Relaxed surfaces of Sr3Ca4O9 (I4/mmm)

Miller indices refer to the conventional cell with roughly a = 3.5 Å, c = 38.1 Å. A slab's termination, or an adsorbate's site, needn't be the most stable one. Unless it was free, the lattice is the bulk crystal's, which may come from another functional.

A (001) slab (4 Ca, 9 O and 3 Sr atoms), relaxed in r2SCAN:
16
Lattice="3.48 0 0 0 3.48 0 0 0 32.5787" pbc="T T F"
O 0 0 7.698
Sr 1.74 1.74 8.569
O 0 0 9.187
Ca 0 0 11.443
O 1.74 1.74 11.413
O 0 0 13.755
Ca 1.74 1.74 13.771
Sr 0 0 16.289
O 1.74 1.74 16.289
O 0 0 18.824
Ca 1.74 1.74 18.808
Ca 0 0 21.136
O 1.74 1.74 21.166
O 0 0 23.391
Sr 1.74 1.74 24.01
O 0 0 24.88
